Relaxed structures: Re(0001) on Ta-ended TaN(10−12) (tungsten carbide structure)

The metal film is strained to fit the substrate, and the learned potential PET-MAD placed it. DFT then relaxed the substrate's upper half and the film's two nearest planes, with the rest of the film rigid.

The interface (35 N, 48 Re and 35 Ta atoms), relaxed in r2SCAN+rVV10:
118
Lattice="-5.2145 2.6183 0 -6.5735 -13.0915 0 0 0 27.8209" pbc="T T F"
N -6.407 -11.536 5.5
N -5.092 -8.918 5.5
N -3.777 -6.3 5.5
N -2.462 -3.681 5.5
N -1.148 -1.063 5.5
Ta -6.61 -9.795 6.269
Ta -5.296 -7.176 6.269
Ta -3.981 -4.558 6.269
Ta -2.666 -1.94 6.269
Ta -1.351 0.678 6.269
N -8.481 -8.855 6.782
N -7.166 -6.237 6.782
N -5.852 -3.619 6.782
N -4.537 -1 6.782
N -3.222 1.618 6.782
Ta -10.4 -9.531 7.394
Ta -9.085 -6.913 7.394
Ta -7.77 -4.294 7.394
Ta -6.456 -1.676 7.394
Ta -5.141 0.942 7.394
N -7.187 -11.144 8.01
N -5.872 -8.526 8.01
N -4.557 -5.907 8.01
N -3.243 -3.289 8.01
N -1.928 -0.671 8.01
Ta -7.811 -9.191 8.775
Ta -6.497 -6.573 8.775
Ta -5.182 -3.955 8.775
Ta -3.867 -1.337 8.775
Ta -2.553 1.282 8.775
N -9.749 -8.218 9.154
N -8.435 -5.6 9.154
N -7.12 -2.982 9.154
N -5.805 -0.364 9.154
N -4.491 2.255 9.154
Ta -6.497 -11.488 10.03
Ta -5.174 -8.875 10.023
Ta -3.854 -6.261 10.017
Ta -2.538 -3.641 10.009
Ta -1.234 -1.019 10.027
N -7.096 -7.907 10.437
N -4.468 -2.673 10.426
N -8.419 -10.53 10.46
N -5.767 -5.3 10.464
N -3.153 -0.056 10.473
Ta -9.058 -8.568 11.194
Ta -7.713 -5.942 11.213
Ta -6.409 -3.346 11.201
Ta -5.105 -0.715 11.207
Ta -3.801 1.895 11.244
N -7.136 -12.804 11.716
N -5.8 -10.187 11.715
N -4.481 -7.589 11.709
N -3.164 -4.967 11.702
N -1.862 -2.356 11.714
Ta -3.819 -3 12.6
Ta -7.769 -10.802 12.692
N -9.74 -9.916 12.73
Ta -6.47 -8.244 12.656
N -8.332 -7.219 12.692
Ta -5.112 -5.641 12.654
N -5.716 -2.082 12.69
Ta -2.52 -0.402 12.677
N -7.001 -4.651 12.801
N -4.442 0.574 12.794
Ta -8.792 -5.324 13.724
Ta -7.507 -2.752 13.69
Ta -5.084 2.458 13.718
Ta -9.852 -8.133 13.752
Ta -6.142 -0.317 13.758
Re -5.793 -7.744 15.406
Re -3.516 -3.269 15.396
Re -8.261 -12.054 15.523
Re -6.255 -4.882 15.617
Re -8.339 -9.234 15.653
Re -4.059 -0.189 15.685
Re -6.135 -10.444 15.765
Re -3.777 -6.06 15.758
Re -1.52 -1.541 15.786
Re -10.568 -10.569 15.943
Re -8.53 -6.64 15.915
Re -6.157 -2.222 15.871
Re -6.768 -8.988 17.839
Re -4.391 -7.61 17.82
Re -6.859 -6.208 17.802
Re -4.571 -4.653 17.761
Re -7.263 -3.43 17.847
Re -2.197 -3.222 17.813
Re -4.668 -1.847 17.828
Re -2.403 -0.335 17.845
Re -5.02 0.917 17.841
Re -6.63 -11.948 17.854
Re -9.084 -10.649 17.919
Re -9.49 -7.819 17.898
Re -8.226 -11.963 20.01
Re -10.834 -10.654 20.01
Re -5.827 -10.436 20.01
Re -8.434 -9.127 20.01
Re -6.035 -7.599 20.01
Re -8.642 -6.29 20.01
Re -3.636 -6.072 20.01
Re -6.243 -4.763 20.01
Re -3.844 -3.236 20.01
Re -6.451 -1.926 20.01
Re -1.445 -1.708 20.01
Re -4.052 -0.399 20.01
Re -6.557 -11.89 22.235
Re -9.165 -10.581 22.235
Re -6.765 -9.054 22.235
Re -9.373 -7.745 22.235
Re -4.366 -7.527 22.235
Re -6.974 -6.218 22.235
Re -4.574 -4.69 22.235
Re -7.181 -3.381 22.235
Re -2.175 -3.163 22.235
Re -4.782 -1.854 22.235
Re -2.383 -0.326 22.235
Re -4.99 0.983 22.235

The substrate's slab alone (35 N and 35 Ta atoms), relaxed in r2SCAN+rVV10:
70
Lattice="-5.2145 2.6183 0 -6.5735 -13.0915 0 0 0 27.8209" pbc="T T F"
N -6.407 -11.536 5.5
N -5.092 -8.918 5.5
N -3.777 -6.3 5.5
N -2.462 -3.681 5.5
N -1.148 -1.063 5.5
Ta -6.61 -9.795 6.269
Ta -5.296 -7.176 6.269
Ta -3.981 -4.558 6.269
Ta -2.666 -1.94 6.269
Ta -1.351 0.678 6.269
N -8.481 -8.855 6.782
N -7.166 -6.237 6.782
N -5.852 -3.619 6.782
N -4.537 -1 6.782
N -3.222 1.618 6.782
Ta -10.4 -9.531 7.394
Ta -9.085 -6.913 7.394
Ta -7.77 -4.294 7.394
Ta -6.456 -1.676 7.394
Ta -5.141 0.942 7.394
N -7.187 -11.144 8.01
N -5.872 -8.526 8.01
N -4.557 -5.907 8.01
N -3.243 -3.289 8.01
N -1.928 -0.671 8.01
Ta -7.811 -9.191 8.775
Ta -6.497 -6.573 8.775
Ta -5.182 -3.955 8.775
Ta -3.867 -1.337 8.775
Ta -2.553 1.282 8.775
N -9.749 -8.218 9.154
N -8.435 -5.6 9.154
N -7.12 -2.982 9.154
N -5.805 -0.364 9.154
N -4.491 2.255 9.154
Ta -6.479 -11.5 9.999
Ta -5.164 -8.881 9.999
Ta -3.85 -6.263 9.999
Ta -2.535 -3.645 9.999
Ta -1.22 -1.026 9.999
N -8.422 -10.524 10.458
N -7.107 -7.906 10.458
N -5.792 -5.287 10.458
N -4.478 -2.669 10.458
N -3.163 -0.051 10.458
Ta -9.057 -8.566 11.257
Ta -7.742 -5.948 11.257
Ta -6.428 -3.329 11.257
Ta -5.113 -0.711 11.257
Ta -3.798 1.907 11.257
N -5.788 -10.208 11.678
N -4.473 -7.59 11.678
N -3.158 -4.972 11.678
N -1.843 -2.353 11.678
N -0.529 0.265 11.678
Ta -7.748 -10.863 12.566
Ta -6.433 -8.244 12.566
Ta -5.118 -5.626 12.566
Ta -3.804 -3.008 12.566
Ta -2.489 -0.389 12.566
N -9.716 -9.874 12.856
N -8.401 -7.256 12.856
N -7.087 -4.638 12.856
N -5.772 -2.019 12.856
N -4.457 0.599 12.856
Ta -10.366 -7.911 13.656
Ta -9.051 -5.293 13.656
Ta -7.736 -2.674 13.656
Ta -6.422 -0.056 13.656
Ta -5.107 2.562 13.656

The strained film alone (48 Re atoms), relaxed in r2SCAN+rVV10:
48
Lattice="-5.2145 2.6183 0 -6.5735 -13.0915 0 0 0 27.8209" pbc="T T F"
Re -7.854 -11.865 16.121
Re -10.461 -10.556 16.121
Re -5.455 -10.338 16.121
Re -8.062 -9.029 16.121
Re -5.663 -7.501 16.121
Re -8.27 -6.192 16.121
Re -3.264 -5.974 16.121
Re -5.871 -4.665 16.121
Re -3.472 -3.137 16.121
Re -6.079 -1.828 16.121
Re -1.073 -1.61 16.121
Re -3.68 -0.301 16.121
Re -6.189 -11.797 18.151
Re -8.797 -10.488 18.151
Re -6.398 -8.961 18.151
Re -9.005 -7.652 18.151
Re -3.998 -7.434 18.151
Re -6.606 -6.124 18.151
Re -4.206 -4.597 18.151
Re -6.814 -3.288 18.151
Re -1.807 -3.07 18.151
Re -4.414 -1.76 18.151
Re -2.015 -0.233 18.151
Re -4.622 1.076 18.151
Re -7.834 -11.819 20.371
Re -10.441 -10.509 20.371
Re -5.435 -10.291 20.371
Re -8.042 -8.982 20.371
Re -5.643 -7.455 20.371
Re -8.25 -6.146 20.371
Re -3.244 -5.928 20.371
Re -5.851 -4.618 20.371
Re -3.452 -3.091 20.371
Re -6.059 -1.782 20.371
Re -1.053 -1.564 20.371
Re -3.66 -0.254 20.371
Re -6.165 -11.746 22.596
Re -8.773 -10.437 22.596
Re -6.373 -8.909 22.596
Re -8.981 -7.6 22.596
Re -3.974 -7.382 22.596
Re -6.581 -6.073 22.596
Re -4.182 -4.546 22.596
Re -6.79 -3.236 22.596
Re -1.783 -3.018 22.596
Re -4.39 -1.709 22.596
Re -1.991 -0.182 22.596
Re -4.598 1.127 22.596
